Relaxed structures from a DFT study of CFC(O)CCO adsorbed on Cu(111)

They can include metastable forms and reference structures, such as a clean host or a free molecule. Learned potentials proposed many of the starting structures, and made any amorphous part.

A slab (C4Cu64FO2), relaxed in rev-vdW-DF2 with the first 32 atoms held:
71
Lattice="10.2041 0 0 -5.102 8.837 0 0 0 22.5" pbc="T T F"
Cu 1.276 0.736 6
Cu 3.826 0.736 6
Cu 6.378 0.736 6
Cu 8.929 0.736 6
Cu 0 2.946 6
Cu 2.551 2.946 6
Cu 5.102 2.946 6
Cu 7.653 2.946 6
Cu -1.276 5.155 6
Cu 1.275 5.155 6
Cu 3.826 5.155 6
Cu 6.378 5.155 6
Cu -2.551 7.364 6
Cu 0 7.364 6
Cu 2.551 7.364 6
Cu 5.102 7.364 6
Cu 0 0 8.083
Cu 2.551 0 8.083
Cu 5.102 0 8.083
Cu 7.653 0 8.083
Cu -1.276 2.209 8.083
Cu 1.275 2.209 8.083
Cu 3.826 2.209 8.083
Cu 6.378 2.209 8.083
Cu -2.551 4.418 8.083
Cu 0 4.418 8.083
Cu 2.551 4.418 8.083
Cu 5.102 4.418 8.083
Cu -3.827 6.628 8.083
Cu -1.276 6.628 8.083
Cu 1.276 6.628 8.083
Cu 3.826 6.628 8.083
Cu -0.034 1.485 10.141
Cu 2.517 1.488 10.139
Cu -1.304 3.698 10.125
Cu 1.246 3.708 10.136
Cu -0.033 5.912 10.138
Cu 2.525 5.917 10.14
Cu -3.863 8.101 10.147
Cu -1.304 8.112 10.139
Cu 3.798 8.11 10.149
Cu 5.078 1.486 10.156
Cu 7.611 1.499 10.184
Cu 3.811 3.686 10.163
Cu 6.339 3.682 10.17
Cu -2.596 5.889 10.165
Cu 5.096 5.878 10.18
Cu 1.247 8.158 10.183
Cu 1.226 0.736 12.211
Cu 3.73 0.72 12.164
Cu 8.912 0.738 12.201
Cu -0.005 2.956 12.19
Cu 2.464 2.964 12.195
Cu 7.724 2.99 12.214
Cu -1.257 5.206 12.187
Cu 1.247 5.189 12.201
Cu 3.759 5.183 12.206
Cu -2.602 7.372 12.189
Cu -0.038 7.39 12.19
Cu 2.51 7.402 12.213
Cu 5.069 7.356 12.214
Cu 4.949 2.932 12.258
Cu 6.316 5.112 12.348
Cu 6.328 0.795 12.35
C 7.139 4.014 13.813
C 5.629 2.001 13.926
F -2.214 4.791 14.576
C 4.884 1.182 14.678
C 6.457 3.016 14.687
O 4.259 0.471 15.357
O 6.561 3.017 15.903

A slab (C4Cu64FO2), relaxed in rev-vdW-DF2 with the first 32 atoms held:
71
Lattice="10.2041 0 0 -5.102 8.837 0 0 0 22.5" pbc="T T F"
Cu 1.276 0.736 6
Cu 3.826 0.736 6
Cu 6.378 0.736 6
Cu 8.929 0.736 6
Cu 0 2.946 6
Cu 2.551 2.946 6
Cu 5.102 2.946 6
Cu 7.653 2.946 6
Cu -1.276 5.155 6
Cu 1.275 5.155 6
Cu 3.826 5.155 6
Cu 6.378 5.155 6
Cu -2.551 7.364 6
Cu 0 7.364 6
Cu 2.551 7.364 6
Cu 5.102 7.364 6
Cu 0 0 8.083
Cu 2.551 0 8.083
Cu 5.102 0 8.083
Cu 7.653 0 8.083
Cu -1.276 2.209 8.083
Cu 1.275 2.209 8.083
Cu 3.826 2.209 8.083
Cu 6.378 2.209 8.083
Cu -2.551 4.418 8.083
Cu 0 4.418 8.083
Cu 2.551 4.418 8.083
Cu 5.102 4.418 8.083
Cu -3.827 6.628 8.083
Cu -1.276 6.628 8.083
Cu 1.276 6.628 8.083
Cu 3.826 6.628 8.083
Cu 2.529 1.494 10.138
Cu 5.079 1.494 10.143
Cu -1.291 3.698 10.135
Cu 6.339 3.7 10.134
Cu -2.591 5.904 10.136
Cu -0.023 5.904 10.147
Cu 2.526 5.91 10.145
Cu 5.058 5.906 10.138
Cu -1.304 8.115 10.148
Cu 1.259 8.116 10.15
Cu -0.008 1.487 10.184
Cu 7.657 1.488 10.158
Cu 1.233 3.684 10.191
Cu 3.757 3.691 10.181
Cu -3.861 8.12 10.151
Cu 3.805 8.15 10.197
Cu 1.351 0.662 12.219
Cu 3.86 0.731 12.183
Cu 6.367 0.754 12.184
Cu 5.056 2.972 12.189
Cu 7.57 3.001 12.16
Cu -1.323 5.215 12.185
Cu 1.249 5.202 12.205
Cu 3.776 5.166 12.214
Cu 6.321 5.178 12.206
Cu -2.568 7.343 12.202
Cu -0.008 7.379 12.212
Cu 2.533 7.392 12.217
Cu 5.075 7.356 12.206
Cu -0.115 3.05 12.262
Cu 2.454 2.953 12.343
Cu 8.946 0.763 12.351
C 1.879 1.711 13.817
C -0.632 1.987 13.91
F 2.971 1.412 14.608
C 0.664 1.815 14.679
C 8.485 2.204 14.665
O 7.564 2.367 15.36
O 0.711 1.761 15.897

A slab (C4Cu64FO2), relaxed in rev-vdW-DF2 with the first 32 atoms held:
71
Lattice="10.2041 0 0 -5.102 8.837 0 0 0 22.5" pbc="T T F"
Cu 1.276 0.736 6
Cu 3.826 0.736 6
Cu 6.378 0.736 6
Cu 8.929 0.736 6
Cu 0 2.946 6
Cu 2.551 2.946 6
Cu 5.102 2.946 6
Cu 7.653 2.946 6
Cu -1.276 5.155 6
Cu 1.275 5.155 6
Cu 3.826 5.155 6
Cu 6.378 5.155 6
Cu -2.551 7.364 6
Cu 0 7.364 6
Cu 2.551 7.364 6
Cu 5.102 7.364 6
Cu 0 0 8.083
Cu 2.551 0 8.083
Cu 5.102 0 8.083
Cu 7.653 0 8.083
Cu -1.276 2.209 8.083
Cu 1.275 2.209 8.083
Cu 3.826 2.209 8.083
Cu 6.378 2.209 8.083
Cu -2.551 4.418 8.083
Cu 0 4.418 8.083
Cu 2.551 4.418 8.083
Cu 5.102 4.418 8.083
Cu -3.827 6.628 8.083
Cu -1.276 6.628 8.083
Cu 1.276 6.628 8.083
Cu 3.826 6.628 8.083
Cu 2.509 1.5 10.136
Cu 5.073 1.489 10.143
Cu 6.361 3.679 10.138
Cu -2.557 5.907 10.139
Cu -1.31 8.124 10.129
Cu 1.225 8.131 10.088
Cu -0.05 1.474 10.196
Cu 7.651 1.461 10.184
Cu -1.288 3.687 10.152
Cu 1.252 3.725 10.196
Cu 3.798 3.713 10.172
Cu 0.007 5.89 10.176
Cu 2.533 5.894 10.164
Cu 5.079 5.903 10.157
Cu -3.87 8.112 10.164
Cu 3.81 8.117 10.167
Cu 2.376 7.459 12.051
Cu 1.261 0.757 12.209
Cu 3.78 0.764 12.201
Cu 6.306 0.799 12.207
Cu 2.526 2.944 12.217
Cu 5.092 2.946 12.202
Cu -0.02 2.959 12.219
Cu 7.65 2.956 12.202
Cu -1.29 5.149 12.202
Cu 3.857 5.092 12.244
Cu 6.421 5.127 12.161
Cu -2.568 7.374 12.192
Cu -0.112 7.396 12.164
Cu 5.161 7.37 12.23
Cu 8.915 0.74 12.419
Cu 1.272 5.141 12.456
O 4.118 6.462 13.754
C 1.742 6.373 13.898
C 2.979 7.104 14.009
C 3.006 8.571 14.044
F 0.707 7.022 14.574
C 7.408 0.519 14.852
O 6.922 1.284 15.593

A slab (C4Cu64FO2), relaxed in rev-vdW-DF2 with the first 32 atoms held:
71
Lattice="10.2041 0 0 -5.102 8.837 0 0 0 22.5" pbc="T T F"
Cu 1.276 0.736 6
Cu 3.826 0.736 6
Cu 6.378 0.736 6
Cu 8.929 0.736 6
Cu 0 2.946 6
Cu 2.551 2.946 6
Cu 5.102 2.946 6
Cu 7.653 2.946 6
Cu -1.276 5.155 6
Cu 1.275 5.155 6
Cu 3.826 5.155 6
Cu 6.378 5.155 6
Cu -2.551 7.364 6
Cu 0 7.364 6
Cu 2.551 7.364 6
Cu 5.102 7.364 6
Cu 0 0 8.083
Cu 2.551 0 8.083
Cu 5.102 0 8.083
Cu 7.653 0 8.083
Cu -1.276 2.209 8.083
Cu 1.275 2.209 8.083
Cu 3.826 2.209 8.083
Cu 6.378 2.209 8.083
Cu -2.551 4.418 8.083
Cu 0 4.418 8.083
Cu 2.551 4.418 8.083
Cu 5.102 4.418 8.083
Cu -3.827 6.628 8.083
Cu -1.276 6.628 8.083
Cu 1.276 6.628 8.083
Cu 3.826 6.628 8.083
Cu -0.03 1.481 10.146
Cu 2.515 1.473 10.146
Cu 5.074 1.484 10.145
Cu 1.24 3.691 10.145
Cu 3.794 3.694 10.146
Cu 6.35 3.69 10.145
Cu -0.035 5.898 10.132
Cu 2.523 5.916 10.135
Cu 5.078 5.899 10.146
Cu 1.246 8.121 10.13
Cu 3.799 8.129 10.143
Cu 7.625 1.527 10.18
Cu -1.313 3.717 10.186
Cu -2.59 5.895 10.183
Cu -3.829 8.083 10.196
Cu -1.321 8.095 10.158
Cu 1.238 0.731 12.217
Cu 3.775 0.735 12.187
Cu 6.343 0.753 12.192
Cu 8.883 0.775 12.215
Cu -0.021 2.945 12.203
Cu 2.498 2.942 12.208
Cu 5.002 2.916 12.188
Cu 6.214 5.134 12.222
Cu 1.273 5.164 12.184
Cu 3.741 5.174 12.201
Cu 0.013 7.407 12.161
Cu 2.518 7.396 12.205
Cu 5.033 7.384 12.203
Cu 7.615 3.018 12.338
Cu -1.213 5.198 12.253
Cu -2.591 7.335 12.364
C 6.817 4.128 13.819
C -1.867 6.133 13.929
F 5.987 3.339 14.589
C -2.682 5.111 14.692
C -1.115 6.947 14.68
O -0.488 7.652 15.362
O -2.763 5.094 15.91

A slab (C4Cu64FO2), relaxed in rev-vdW-DF2 with the first 32 atoms held:
71
Lattice="10.2041 0 0 -5.102 8.837 0 0 0 22.5" pbc="T T F"
Cu 1.276 0.736 6
Cu 3.826 0.736 6
Cu 6.378 0.736 6
Cu 8.929 0.736 6
Cu 0 2.946 6
Cu 2.551 2.946 6
Cu 5.102 2.946 6
Cu 7.653 2.946 6
Cu -1.276 5.155 6
Cu 1.275 5.155 6
Cu 3.826 5.155 6
Cu 6.378 5.155 6
Cu -2.551 7.364 6
Cu 0 7.364 6
Cu 2.551 7.364 6
Cu 5.102 7.364 6
Cu 0 0 8.083
Cu 2.551 0 8.083
Cu 5.102 0 8.083
Cu 7.653 0 8.083
Cu -1.276 2.209 8.083
Cu 1.275 2.209 8.083
Cu 3.826 2.209 8.083
Cu 6.378 2.209 8.083
Cu -2.551 4.418 8.083
Cu 0 4.418 8.083
Cu 2.551 4.418 8.083
Cu 5.102 4.418 8.083
Cu -3.827 6.628 8.083
Cu -1.276 6.628 8.083
Cu 1.276 6.628 8.083
Cu 3.826 6.628 8.083
Cu -0.028 1.482 10.149
Cu 2.515 1.474 10.147
Cu 5.074 1.484 10.139
Cu 1.242 3.694 10.14
Cu 3.793 3.696 10.139
Cu -0.028 5.907 10.125
Cu 2.522 5.917 10.136
Cu 1.243 8.121 10.138
Cu 3.801 8.126 10.14
Cu 7.625 1.53 10.183
Cu -1.317 3.708 10.184
Cu 6.354 3.696 10.156
Cu -2.589 5.891 10.17
Cu 5.087 5.895 10.164
Cu -3.832 8.087 10.18
Cu -1.32 8.098 10.165
Cu 1.243 0.728 12.214
Cu 3.776 0.744 12.189
Cu 6.34 0.762 12.189
Cu 8.888 0.773 12.213
Cu -0.015 2.947 12.201
Cu 2.503 2.945 12.211
Cu 5.007 2.929 12.165
Cu -1.203 5.199 12.215
Cu 1.272 5.164 12.19
Cu 3.74 5.172 12.196
Cu 0.019 7.415 12.187
Cu 2.523 7.398 12.201
Cu 5.036 7.391 12.206
Cu 7.605 3.004 12.348
Cu 6.226 5.14 12.261
Cu -2.612 7.322 12.348
C -1.787 6.227 13.813
C 6.912 4.21 13.926
F -0.936 7.004 14.575
C 6.178 3.383 14.68
C -2.466 5.227 14.687
O 5.566 2.664 15.362
O -2.361 5.228 15.903
